Relaxed crystal structures

ZrCo (Pm-3m), relaxed in r2SCAN:
{"group": "Pm-3m", "cell": {"a": 3.209}, "sites": [["Zr", "1a", 0, 0, 0], ["Co", "1b", 0.5, 0.5, 0.5]]}

Os (P63/mmc), relaxed in r2SCAN:
{"group": "P6_3/mmc", "cell": {"a": 2.738, "c": 4.316}, "sites": [["Os", "2c", "1/3", "2/3", 0.25]]}
